Relaxed structures from a DFT study of the C11b MoSi2(110) / 7.1 N atoms per nm² / C11b MoSi2(110) junction

They can include metastable forms and reference structures, such as a clean host or a free molecule. Learned potentials proposed many of the starting structures, and made any amorphous part.

One of the parted halves (23 Mo, 5 N and 46 Si atoms), relaxed in r2SCAN with the first 24 atoms held:
74
Lattice="9.0348 0 0 4.4961 7.8366 0 0 0 35" pbc="T T F"
Si 1.114 0.645 6.5
Si 5.632 0.645 6.5
Mo 3.383 1.959 6.5
Mo 7.9 1.959 6.5
Si 5.651 3.273 6.5
Si 10.169 3.273 6.5
Si 3.362 4.564 6.5
Si 7.88 4.564 6.5
Mo 5.631 5.877 6.5
Mo 10.148 5.877 6.5
Si 7.899 7.191 6.5
Si 12.417 7.191 6.5
Mo 0 0 8.764
Mo 4.517 0 8.764
Si 2.268 1.314 8.764
Si 6.786 1.314 8.764
Si 4.497 2.604 8.764
Si 9.014 2.604 8.764
Mo 2.248 3.918 8.764
Mo 6.765 3.918 8.764
Si 4.517 5.232 8.764
Si 9.034 5.232 8.764
Si 6.745 6.523 8.764
Si 11.262 6.523 8.764
Si 1.118 0.644 11.024
Si 5.634 0.645 11.037
Mo 3.386 1.951 11.012
Mo 7.895 1.957 11.013
Si 5.64 3.269 11.035
Si 10.168 3.276 11.043
Si 3.372 4.571 11.021
Si 7.883 4.568 11.021
Mo 5.629 5.876 11.028
Mo 10.144 5.885 11.008
Si 7.895 7.186 11.041
Si 12.408 7.185 11.036
Mo 11.265 3.912 13.221
Mo 4.523 0 13.29
Mo 9.021 0.011 13.281
Si 2.276 1.317 13.28
Si 6.777 1.309 13.291
Si 4.474 2.642 13.324
Si 9.019 2.603 13.278
Mo 6.774 3.908 13.267
Si 9.031 5.232 13.296
Si 6.739 6.519 13.325
Si 11.272 6.485 13.324
Si 4.493 5.222 13.363
Si 10.179 3.327 15.406
Si 1.12 0.7 15.48
Mo 3.359 1.938 15.541
Si 5.611 3.312 15.477
Si 7.874 4.552 15.513
Mo 5.676 5.942 15.54
Si 12.386 7.102 15.498
Si 5.669 0.659 15.556
Mo 7.922 1.947 15.559
Mo 10.081 5.886 15.554
Si 7.866 7.212 15.578
Si 11.592 5.136 17.468
N 3.036 3.349 17.622
Mo 4.526 0.075 17.698
Si 4.693 2.626 17.706
Mo 6.781 3.91 17.672
Mo 4.413 7.546 17.742
Si 6.773 1.253 17.848
N 9.986 5.829 17.807
Si 6.755 6.639 17.809
Si 2.512 1.588 17.945
Si 8.733 2.525 18.069
N 3.648 6.081 18.427
N 0.938 1.476 18.569
N 7.419 5.397 18.842
Si 9.064 4.861 18.986

One of the parted halves (23 Mo, 4 N and 46 Si atoms), relaxed in r2SCAN with the first 24 atoms held:
73
Lattice="9.0348 0 0 4.4961 7.8366 0 0 0 35" pbc="T T F"
Si 1.114 0.645 6.5
Si 5.632 0.645 6.5
Mo 3.383 1.959 6.5
Mo 7.9 1.959 6.5
Si 5.651 3.273 6.5
Si 10.169 3.273 6.5
Si 3.362 4.564 6.5
Si 7.88 4.564 6.5
Mo 5.631 5.877 6.5
Mo 10.148 5.877 6.5
Si 7.899 7.191 6.5
Si 12.417 7.191 6.5
Mo 0 0 8.764
Mo 4.517 0 8.764
Si 2.268 1.314 8.764
Si 6.786 1.314 8.764
Si 4.497 2.604 8.764
Si 9.014 2.604 8.764
Mo 2.248 3.918 8.764
Mo 6.765 3.918 8.764
Si 4.517 5.232 8.764
Si 9.034 5.232 8.764
Si 6.745 6.523 8.764
Si 11.262 6.523 8.764
Si 1.119 0.648 11.018
Si 5.633 0.646 11.032
Mo 3.388 1.951 11.015
Mo 7.898 1.957 11.015
Si 5.644 3.269 11.04
Si 10.168 3.272 11.046
Si 3.368 4.566 11.019
Si 7.885 4.566 11.022
Mo 5.626 5.876 11.032
Mo 10.145 5.884 11.012
Si 7.899 7.189 11.033
Si 12.412 7.188 11.038
Mo 11.256 3.901 13.228
Mo 9.036 0.007 13.287
Si 2.263 1.311 13.301
Si 6.775 1.31 13.283
Si 4.467 2.632 13.312
Si 9.01 2.601 13.275
Mo 6.771 3.918 13.28
Si 9.041 5.23 13.316
Si 6.752 6.525 13.268
Si 11.275 6.484 13.292
Mo 9.022 7.835 13.288
Si 4.49 5.215 13.358
Si 10.166 3.292 15.404
Mo 3.371 1.908 15.533
Si 5.631 3.258 15.48
Si 12.395 7.192 15.459
Si 1.136 0.626 15.614
Si 5.667 0.641 15.588
Mo 7.918 1.993 15.596
Si 7.866 4.604 15.555
Mo 5.601 5.845 15.569
Mo 10.15 5.849 15.55
Si 7.911 7.207 15.56
Si 3.197 4.802 16.682
N 3.146 3.22 17.522
N 4.669 5.472 17.467
Mo 4.547 0.129 17.74
Mo 6.606 4.155 17.677
Mo 4.544 7.571 17.663
Si 6.853 1.138 17.844
Si 4.768 2.556 17.797
Si 9.072 5.46 17.787
Si 6.89 6.685 17.787
Si 2.51 1.533 17.886
Si 8.791 2.521 17.945
N 0.959 1.512 18.579
N 8.55 4.066 18.622

One of the parted halves (16 Mo, 1 N and 32 Si atoms), relaxed in r2SCAN with the first 24 atoms held:
49
Lattice="9.0348 0 0 4.4961 7.8366 0 0 0 35" pbc="T T F"
Si 1.196 0.425 24.676
Si 5.714 0.425 24.676
Mo 3.465 1.739 24.676
Mo 7.982 1.739 24.676
Si 5.733 3.053 24.676
Si 10.251 3.053 24.676
Si 3.444 4.343 24.676
Si 7.962 4.343 24.676
Mo 5.713 5.657 24.676
Mo 10.23 5.657 24.676
Si 7.981 6.971 24.676
Si 12.499 6.971 24.676
Si 2.351 1.093 26.94
Si 6.868 1.093 26.94
Si 4.579 2.384 26.94
Si 9.097 2.384 26.94
Mo 2.33 3.698 26.94
Mo 6.848 3.698 26.94
Si 4.599 5.012 26.94
Si 9.116 5.012 26.94
Si 6.827 6.302 26.94
Si 11.345 6.302 26.94
Mo 4.578 7.616 26.94
Mo 9.096 7.616 26.94
N 6.839 7.613 19.339
Si 5.73 0.393 20.105
Si 1.018 0.564 20.127
Si 8.166 6.828 20.128
Si 12.486 6.998 20.106
Mo 3.438 1.72 20.239
Si 5.698 3.089 20.181
Si 10.251 3.081 20.155
Si 3.482 4.301 20.182
Si 7.966 4.309 20.155
Mo 5.742 5.67 20.238
Mo 7.934 1.762 20.258
Mo 10.282 5.628 20.258
Si 2.347 1.1 22.39
Si 6.858 1.089 22.393
Si 4.581 2.38 22.391
Si 9.089 2.393 22.402
Mo 2.339 3.695 22.447
Mo 6.842 3.7 22.446
Si 4.599 5.013 22.391
Si 9.126 5.001 22.401
Si 6.833 6.294 22.39
Si 11.357 6.304 22.394
Mo 4.584 7.625 22.42
Mo 9.093 7.605 22.42

One of the parted halves (23 Mo, 3 N and 46 Si atoms), relaxed in r2SCAN with the first 24 atoms held:
72
Lattice="9.0348 0 0 4.4961 7.8366 0 0 0 35" pbc="T T F"
Si 1.114 0.645 6.5
Si 5.632 0.645 6.5
Mo 3.383 1.959 6.5
Mo 7.9 1.959 6.5
Si 5.651 3.273 6.5
Si 10.169 3.273 6.5
Si 3.362 4.564 6.5
Si 7.88 4.564 6.5
Mo 5.631 5.877 6.5
Mo 10.148 5.877 6.5
Si 7.899 7.191 6.5
Si 12.417 7.191 6.5
Mo 0 0 8.764
Mo 4.517 0 8.764
Si 2.268 1.314 8.764
Si 6.786 1.314 8.764
Si 4.497 2.604 8.764
Si 9.014 2.604 8.764
Mo 2.248 3.918 8.764
Mo 6.765 3.918 8.764
Si 4.517 5.232 8.764
Si 9.034 5.232 8.764
Si 6.745 6.523 8.764
Si 11.262 6.523 8.764
Si 1.121 0.644 11.027
Si 5.632 0.647 11.041
Mo 3.387 1.954 11.009
Mo 7.898 1.954 11.006
Si 10.17 3.275 11.037
Si 3.375 4.57 11.021
Si 7.881 4.567 11.028
Mo 5.629 5.877 11.022
Mo 10.143 5.883 11.003
Si 7.895 7.188 11.042
Si 12.409 7.184 11.038
Si 5.642 3.268 11.051
Mo 11.265 3.917 13.211
Mo 4.52 0.008 13.278
Mo 9.021 0.007 13.275
Si 2.282 1.321 13.287
Si 6.764 1.307 13.296
Si 9.012 2.601 13.254
Mo 6.775 3.906 13.269
Si 9.026 5.233 13.295
Si 6.743 6.521 13.323
Si 11.267 6.486 13.304
Si 4.481 2.646 13.353
Si 4.504 5.215 13.371
Si 10.158 3.308 15.357
Si 1.125 0.692 15.477
Mo 7.926 1.932 15.533
Mo 10.087 5.863 15.523
Mo 5.688 5.956 15.537
Si 12.366 7.126 15.473
Si 5.647 0.644 15.599
Mo 3.359 1.964 15.554
Si 5.64 3.356 15.572
Si 7.871 4.576 15.566
Si 7.883 7.23 15.593
Si 11.677 5.046 17.27
N 3.065 3.339 17.569
Si 8.908 5.425 17.747
Mo 4.394 7.461 17.729
Mo 4.441 0.151 17.753
Si 6.745 1.179 17.844
Si 4.728 2.713 17.839
Mo 6.912 3.889 17.759
Si 6.754 6.528 17.831
Si 8.741 2.416 17.887
Si 2.512 1.605 17.957
N 12.449 6.104 18.395
N 0.93 1.458 18.554

One of the parted halves (16 Mo, 2 N and 32 Si atoms), relaxed in r2SCAN with the first 24 atoms held:
50
Lattice="9.0348 0 0 4.4961 7.8366 0 0 0 35" pbc="T T F"
Si 1.196 0.425 24.676
Si 5.714 0.425 24.676
Mo 3.465 1.739 24.676
Mo 7.982 1.739 24.676
Si 5.733 3.053 24.676
Si 10.251 3.053 24.676
Si 3.444 4.343 24.676
Si 7.962 4.343 24.676
Mo 5.713 5.657 24.676
Mo 10.23 5.657 24.676
Si 7.981 6.971 24.676
Si 12.499 6.971 24.676
Si 2.351 1.093 26.94
Si 6.868 1.093 26.94
Si 4.579 2.384 26.94
Si 9.097 2.384 26.94
Mo 2.33 3.698 26.94
Mo 6.848 3.698 26.94
Si 4.599 5.012 26.94
Si 9.116 5.012 26.94
Si 6.827 6.302 26.94
Si 11.345 6.302 26.94
Mo 4.578 7.616 26.94
Mo 9.096 7.616 26.94
N 6.838 7.613 19.316
N 11.356 7.613 19.316
Si 1.06 0.598 20.142
Si 5.577 0.597 20.143
Si 8.12 6.791 20.142
Si 12.637 6.792 20.145
Mo 3.401 1.736 20.247
Mo 7.918 1.736 20.247
Si 5.713 3.106 20.152
Si 10.231 3.107 20.151
Si 3.466 4.284 20.151
Si 7.983 4.283 20.151
Mo 5.779 5.655 20.248
Mo 10.297 5.654 20.247
Si 2.344 1.096 22.399
Si 6.861 1.096 22.4
Si 4.575 2.39 22.401
Si 9.092 2.39 22.401
Mo 2.331 3.697 22.437
Mo 6.848 3.696 22.437
Si 4.604 5.002 22.402
Si 9.122 5.002 22.401
Si 6.835 6.297 22.4
Si 11.353 6.297 22.4
Mo 4.579 7.615 22.412
Mo 9.097 7.615 22.412

One of the parted halves (23 Mo, 5 N and 46 Si atoms), relaxed in r2SCAN with the first 24 atoms held:
74
Lattice="9.0348 0 0 4.4961 7.8366 0 0 0 35" pbc="T T F"
Si 1.114 0.645 6.5
Si 5.632 0.645 6.5
Mo 3.383 1.959 6.5
Mo 7.9 1.959 6.5
Si 5.651 3.273 6.5
Si 10.169 3.273 6.5
Si 3.362 4.564 6.5
Si 7.88 4.564 6.5
Mo 5.631 5.877 6.5
Mo 10.148 5.877 6.5
Si 7.899 7.191 6.5
Si 12.417 7.191 6.5
Mo 0 0 8.764
Mo 4.517 0 8.764
Si 2.268 1.314 8.764
Si 6.786 1.314 8.764
Si 4.497 2.604 8.764
Si 9.014 2.604 8.764
Mo 2.248 3.918 8.764
Mo 6.765 3.918 8.764
Si 4.517 5.232 8.764
Si 9.034 5.232 8.764
Si 6.745 6.523 8.764
Si 11.262 6.523 8.764
Si 1.124 0.648 11.035
Si 5.633 0.649 11.027
Mo 3.384 1.953 11.01
Mo 7.903 1.96 11.011
Si 5.638 3.268 11.043
Si 10.176 3.269 11.049
Si 3.37 4.562 11.041
Si 7.883 4.565 11.02
Mo 5.628 5.872 11.023
Mo 10.146 5.881 11.002
Si 7.891 7.191 11.033
Si 12.416 7.187 11.035
Mo 2.24 3.897 13.241
Mo 4.508 0.023 13.263
Mo 9.028 0.006 13.278
Si 2.253 1.31 13.349
Si 6.796 1.31 13.263
Si 9.047 2.617 13.289
Mo 6.772 3.902 13.272
Si 9.03 5.231 13.271
Si 6.725 6.512 13.293
Si 11.273 6.491 13.273
Si 4.464 2.616 13.35
Si 4.484 5.211 13.363
Mo 10.077 5.938 15.426
Si 12.4 7.132 15.446
Si 5.717 0.653 15.484
Mo 7.979 1.978 15.525
Si 5.709 3.254 15.509
Si 7.897 4.592 15.513
Mo 5.657 5.868 15.528
Si 7.865 7.152 15.486
Si 1.135 0.581 15.644
Mo 3.427 1.805 15.636
Si 10.382 3.356 15.663
N 10.622 4.581 17.118
Si 3.205 5.352 17.151
Si 4.533 3.522 17.637
Si 6.655 1.565 17.697
Mo 6.93 3.95 17.709
Si 9.091 5.315 17.739
Mo 13.08 7.66 17.741
Mo 9.267 7.831 17.724
Si 8.839 2.552 17.827
N 3.725 2.01 17.874
Si 2.273 1.146 18.017
Si 6.166 6.273 18.098
N 11.174 7.704 18.327
N 7.396 7.469 18.469
N 9.848 1.553 18.709

One of the parted halves (16 Mo and 32 Si atoms), relaxed in r2SCAN with the first 24 atoms held:
48
Lattice="9.0348 0 0 4.4961 7.8366 0 0 0 35" pbc="T T F"
Si 1.196 0.425 24.676
Si 5.714 0.425 24.676
Mo 3.465 1.739 24.676
Mo 7.982 1.739 24.676
Si 5.733 3.053 24.676
Si 10.251 3.053 24.676
Si 3.444 4.343 24.676
Si 7.962 4.343 24.676
Mo 5.713 5.657 24.676
Mo 10.23 5.657 24.676
Si 7.981 6.971 24.676
Si 12.499 6.971 24.676
Si 2.351 1.093 26.94
Si 6.868 1.093 26.94
Si 4.579 2.384 26.94
Si 9.097 2.384 26.94
Mo 2.33 3.698 26.94
Mo 6.848 3.698 26.94
Si 4.599 5.012 26.94
Si 9.116 5.012 26.94
Si 6.827 6.302 26.94
Si 11.345 6.302 26.94
Mo 4.578 7.616 26.94
Mo 9.096 7.616 26.94
Si 1.18 0.418 20.154
Si 5.697 0.417 20.154
Mo 3.462 1.741 20.243
Mo 7.98 1.74 20.243
Si 5.746 3.062 20.155
Si 10.263 3.062 20.155
Si 3.429 4.336 20.155
Si 7.946 4.336 20.154
Mo 5.711 5.658 20.243
Mo 10.228 5.658 20.243
Si 7.995 6.98 20.154
Si 12.512 6.98 20.154
Si 2.351 1.095 22.39
Si 6.868 1.096 22.389
Si 4.576 2.384 22.389
Si 9.094 2.385 22.39
Mo 2.329 3.699 22.436
Mo 6.846 3.699 22.435
Si 4.599 5.014 22.39
Si 9.116 5.014 22.39
Si 6.824 6.303 22.39
Si 11.342 6.303 22.389
Mo 4.577 7.617 22.435
Mo 9.095 7.617 22.435
